Relaxed structures: Fm-3m CaSe(100) on R-3m Ca2AsI(10-14)

9 cells of CaSe(100) on 4 of Ca2AsI(10-14), with [01-1] along [4-40-1]; the film is strained by +0.9% and −1.5% in the plane and +0.4% along its normal. The learned potential PET-MAD placed the film on the substrate, for up to three pairs of terminations. DFT then relaxed up to 6 Å on each side of the interface, with the rest of the substrate held and the rest of the film rigid, and the same atoms of each slab alone.

The interface (24 As, 111 Ca, 24 I and 63 Se atoms), relaxed in r2SCAN+rVV10:
222
Lattice="8.7439 8.961 0 -8.7439 8.961 0 0 0 50.4" pbc="T T F"
I -2.186 2.826 6.744
I 2.186 2.826 6.744
I -2.186 11.787 6.744
I 2.186 11.787 6.744
Ca -4.376 5.431 6.78
Ca -0.004 5.431 6.78
Ca 4.368 5.431 6.78
As -6.562 7.234 6.809
As -2.19 7.235 6.809
As 2.182 7.234 6.809
As 6.554 7.234 6.809
Ca -0.004 14.392 6.78
Ca -0.006 0.179 7.056
Ca -4.378 9.14 7.056
Ca -0.006 9.14 7.056
Ca 4.366 9.14 7.056
Ca -6.563 7.485 9.719
Ca -2.191 7.485 9.719
Ca 2.181 7.485 9.719
Ca 6.553 7.485 9.719
As -0.002 0.432 9.941
As -4.374 9.393 9.941
As -0.002 9.393 9.941
As 4.37 9.393 9.941
I -4.372 4.909 9.986
I -0.001 4.909 9.986
I 4.372 4.909 9.986
I 0 13.87 9.986
Ca -2.186 2.34 10.14
Ca 2.186 2.34 10.14
Ca -2.186 11.3 10.14
Ca 2.186 11.3 10.14
Ca 0 0.659 12.827
Ca -4.372 9.62 12.827
Ca 0 9.62 12.827
Ca 4.372 9.62 12.827
As -2.186 2.562 13.057
As 2.186 2.562 13.057
I -6.558 7.042 13.057
I -2.186 7.042 13.057
I 2.186 7.042 13.057
I 6.558 7.042 13.057
As -2.186 11.523 13.057
As 2.186 11.523 13.057
Ca 0 4.465 13.286
Ca -4.372 13.426 13.286
Ca 0 13.426 13.286
Ca 4.372 13.426 13.286
Ca -2.186 2.792 15.955
Ca 2.186 2.792 15.955
Ca -2.186 11.753 15.955
Ca 2.186 11.753 15.955
I 0 0.214 16.185
As -4.372 4.695 16.185
As 0 4.695 16.185
As 4.372 4.695 16.185
I -4.372 9.175 16.185
I 0 9.175 16.185
I 4.372 9.175 16.185
As 0 13.656 16.185
Ca -2.186 6.598 16.415
Ca 2.186 6.598 16.415
Ca -2.186 15.559 16.415
Ca 2.186 15.559 16.415
Ca -4.369 4.938 19.07
Ca 0.01 4.907 19.077
Ca 4.365 4.903 19.076
Ca -0.004 13.893 19.073
I 2.192 11.29 19.227
I -2.243 2.322 19.304
I 2.179 2.309 19.252
As -2.215 6.823 19.314
As 2.183 6.812 19.306
As 6.589 6.817 19.314
As -6.554 6.852 19.311
I -2.13 11.281 19.305
Ca 4.382 8.641 19.541
Ca -0.007 8.659 19.544
Ca -4.356 8.795 19.565
Ca -0.015 17.738 19.561
Ca -6.547 7.134 22.111
Ca -2.254 7.037 22.184
Ca 6.629 7.018 22.207
I -4.407 13.349 22.234
I 0.035 4.389 22.257
Ca 2.182 6.943 22.288
Ca 2.205 10.706 22.271
I -0.011 13.367 22.437
As -0.037 0.08 22.523
As 0.032 8.847 22.495
As 4.353 8.823 22.485
As -4.337 9.063 22.528
I 4.37 13.37 22.455
Ca 6.4 10.773 22.584
Ca -6.572 10.809 22.745
Ca -2.02 10.775 22.669
Se 2.074 7.337 25.765
Ca -0.808 7.451 25.801
Ca 4.949 7.466 25.767
Ca -3.819 10.265 25.849
Se -6.669 10.45 25.788
Se -0.922 10.462 25.78
Se 5.048 10.462 25.797
Se 2.069 13.329 25.819
Se -0.882 16.273 25.84
Ca -0.785 1.318 25.874
Ca -3.755 4.41 25.941
Se -0.855 4.386 25.862
Se -3.734 7.304 25.86
Ca -6.684 7.395 25.946
Se -3.756 13.347 25.87
Ca -0.855 13.379 25.947
Ca 2.069 4.434 26
Ca 2.057 10.321 25.955
Se -0.826 1.393 28.805
Se -3.77 4.39 28.85
Ca -0.859 4.401 28.786
Se -6.681 7.397 28.807
Ca -3.74 7.37 28.795
Se -0.828 7.407 28.779
Ca 2.072 7.373 28.789
Se 4.967 7.406 28.776
Ca -6.672 10.383 28.812
Se -3.779 10.354 28.803
Ca -0.879 10.379 28.783
Se 2.063 10.356 28.802
Ca 5.008 10.377 28.782
Ca -3.753 13.363 28.785
Se -0.838 13.351 28.847
Ca 2.07 13.356 28.79
Ca -0.874 16.331 28.792
Se 2.065 4.397 28.851
Ca -0.847 1.408 31.761
Ca -3.762 4.395 31.761
Se -0.847 4.395 31.761
Ca 2.067 4.395 31.761
Ca -6.677 7.382 31.761
Se -3.762 7.382 31.761
Ca -0.847 7.382 31.761
Se 2.067 7.382 31.761
Ca 4.982 7.382 31.761
Se -6.677 10.369 31.761
Ca -3.762 10.369 31.761
Se -0.847 10.369 31.761
Ca 2.067 10.369 31.761
Se 4.982 10.369 31.761
Se -3.762 13.356 31.761
Ca -0.847 13.356 31.761
Se 2.067 13.356 31.761
Se -0.847 16.343 31.761
Se -0.847 1.408 34.731
Se -3.762 4.395 34.731
Ca -0.847 4.395 34.731
Se 2.067 4.395 34.731
Se -6.677 7.382 34.731
Ca -3.762 7.382 34.731
Se -0.847 7.382 34.731
Ca 2.067 7.382 34.731
Se 4.982 7.382 34.731
Ca -6.677 10.369 34.731
Se -3.762 10.369 34.731
Ca -0.847 10.369 34.731
Se 2.067 10.369 34.731
Ca 4.982 10.369 34.731
Ca -3.762 13.356 34.731
Se -0.847 13.356 34.731
Ca 2.067 13.356 34.731
Ca -0.847 16.343 34.731
Ca -0.847 1.408 37.702
Ca -3.762 4.395 37.702
Se -0.847 4.395 37.702
Ca 2.067 4.395 37.702
Ca -6.677 7.382 37.702
Se -3.762 7.382 37.702
Ca -0.847 7.382 37.702
Se 2.067 7.382 37.702
Ca 4.982 7.382 37.702
Se -6.677 10.369 37.702
Ca -3.762 10.369 37.702
Se -0.847 10.369 37.702
Ca 2.067 10.369 37.702
Se 4.982 10.369 37.702
Se -3.762 13.356 37.702
Ca -0.847 13.356 37.702
Se 2.067 13.356 37.702
Se -0.847 16.343 37.702
Se -0.845 1.41 40.644
Se -3.76 4.397 40.644
Se 2.069 4.397 40.644
Se -6.675 7.384 40.644
Se -0.845 7.384 40.644
Se 4.984 7.384 40.644
Se -3.76 10.371 40.644
Se 2.069 10.371 40.644
Se -0.845 13.358 40.644
Ca -0.842 4.4 40.682
Ca -3.757 7.387 40.682
Ca 2.072 7.387 40.682
Ca -6.672 10.374 40.682
Ca -0.842 10.374 40.682
Ca 4.987 10.374 40.682
Ca -3.757 13.361 40.682
Ca 2.072 13.361 40.682
Ca -0.842 16.348 40.682
Ca -0.845 1.411 43.542
Ca -3.759 4.398 43.542
Ca 2.07 4.398 43.542
Ca -6.674 7.385 43.542
Ca -0.845 7.385 43.542
Ca 4.985 7.385 43.542
Ca -3.759 10.372 43.542
Ca 2.07 10.372 43.542
Ca -0.845 13.359 43.542
Se -0.845 4.398 43.658
Se -3.759 7.385 43.658
Se 2.07 7.385 43.658
Se -6.674 10.372 43.658
Se -0.845 10.372 43.658
Se 4.985 10.372 43.658
Se -3.759 13.359 43.658
Se 2.07 13.359 43.658
Se -0.845 16.346 43.658

The strained slab of Fm-3m CaSe(100) alone (63 Ca and 63 Se atoms), relaxed in r2SCAN+rVV10:
126
Lattice="8.7439 8.961 0 -8.7439 8.961 0 0 0 32" pbc="T T F"
Se -0.846 4.395 7.076
Se -3.76 7.38 7.075
Se 2.07 7.382 7.076
Se -6.675 10.367 7.076
Se -0.846 10.367 7.075
Se 4.984 10.369 7.076
Se -3.762 13.351 7.076
Se 2.068 13.355 7.076
Se -0.846 16.341 7.075
Ca -0.846 1.404 7.191
Ca -3.76 4.391 7.191
Ca 2.068 4.39 7.191
Ca -6.675 7.379 7.191
Ca -0.847 7.38 7.192
Ca 4.984 7.376 7.191
Ca -3.76 10.361 7.19
Ca 2.07 10.366 7.19
Ca -0.846 13.351 7.192
Ca -0.846 4.391 10.045
Ca -3.762 7.378 10.046
Ca 2.069 7.378 10.045
Ca -6.676 10.364 10.046
Ca -0.847 10.364 10.046
Ca 4.983 10.366 10.045
Ca -3.762 13.35 10.044
Ca 2.068 13.352 10.046
Ca -0.847 16.34 10.045
Se -0.847 1.405 10.088
Se -3.762 4.393 10.087
Se 2.068 4.392 10.086
Se -6.677 7.378 10.087
Se -0.848 7.379 10.087
Se 4.982 7.378 10.086
Se -3.763 10.365 10.086
Se 2.067 10.366 10.086
Se -0.847 13.352 10.087
Ca -0.848 1.403 13.028
Ca -3.762 4.391 13.028
Se -0.848 4.391 13.028
Ca 2.067 4.391 13.028
Ca -6.677 7.378 13.028
Se -3.762 7.378 13.028
Ca -0.848 7.378 13.028
Se 2.067 7.378 13.028
Ca 4.982 7.378 13.028
Se -6.677 10.364 13.028
Ca -3.762 10.364 13.028
Se -0.848 10.364 13.028
Ca 2.067 10.364 13.028
Se 4.982 10.364 13.028
Se -3.762 13.351 13.028
Ca -0.848 13.351 13.028
Se 2.067 13.351 13.028
Se -0.848 16.338 13.028
Se -0.848 1.403 15.998
Se -3.762 4.391 15.998
Ca -0.848 4.391 15.998
Se 2.067 4.391 15.998
Se -6.677 7.378 15.998
Ca -3.762 7.378 15.998
Se -0.848 7.378 15.998
Ca 2.067 7.378 15.998
Se 4.982 7.378 15.998
Ca -6.677 10.364 15.998
Se -3.762 10.364 15.998
Ca -0.848 10.364 15.998
Se 2.067 10.364 15.998
Ca 4.982 10.364 15.998
Ca -3.762 13.351 15.998
Se -0.848 13.351 15.998
Ca 2.067 13.351 15.998
Ca -0.848 16.338 15.998
Ca -0.848 1.403 18.969
Ca -3.762 4.391 18.969
Se -0.848 4.391 18.969
Ca 2.067 4.391 18.969
Ca -6.677 7.378 18.969
Se -3.762 7.378 18.969
Ca -0.848 7.378 18.969
Se 2.067 7.378 18.969
Ca 4.982 7.378 18.969
Se -6.677 10.364 18.969
Ca -3.762 10.364 18.969
Se -0.848 10.364 18.969
Ca 2.067 10.364 18.969
Se 4.982 10.364 18.969
Se -3.762 13.351 18.969
Ca -0.848 13.351 18.969
Se 2.067 13.351 18.969
Se -0.848 16.338 18.969
Se -0.845 1.405 21.911
Se -3.76 4.392 21.911
Ca -0.842 4.395 21.949
Se 2.069 4.392 21.911
Se -6.675 7.379 21.911
Ca -3.757 7.382 21.949
Se -0.845 7.379 21.911
Ca 2.072 7.382 21.949
Se 4.984 7.379 21.911
Ca -6.672 10.369 21.949
Se -3.76 10.366 21.911
Ca -0.842 10.369 21.949
Se 2.069 10.366 21.911
Ca 4.987 10.369 21.949
Ca -3.757 13.356 21.949
Se -0.845 13.353 21.911
Ca 2.072 13.356 21.949
Ca -0.842 16.343 21.949
Ca -0.845 1.407 24.809
Ca -3.76 4.394 24.809
Ca 2.07 4.394 24.809
Ca -6.674 7.38 24.809
Ca -0.845 7.38 24.809
Ca 4.984 7.38 24.809
Ca -3.76 10.367 24.809
Ca 2.07 10.367 24.809
Ca -0.845 13.354 24.809
Se -0.845 4.394 24.925
Se -3.759 7.381 24.925
Se 2.07 7.381 24.925
Se -6.674 10.368 24.925
Se -0.845 10.368 24.925
Se 4.985 10.368 24.925
Se -3.759 13.355 24.925
Se 2.07 13.355 24.925
Se -0.845 16.342 24.925
